Relaxed crystal structures

HfTi2Sb (Cmcm), relaxed in r2SCAN:
{"group": "Cmcm", "cell": {"a": 6.355, "b": 9.76, "c": 4.826}, "sites": [["Sb", "4c", 0, 0.1677, 0.25], ["Hf", "4c", 0, 0.6278, 0.25], ["Ti", "8g", 0.2239, 0.9014, 0.25]]}

HfTaSb (I4/mmm), relaxed in r2SCAN:
{"group": "I4/mmm", "cell": {"a": 4.122, "c": 14.655}, "sites": [["Ta", "4c", 0, 0.5, 0], ["Hf", "4e", 0, 0, 0.3397], ["Sb", "4e", 0, 0, 0.1417]]}
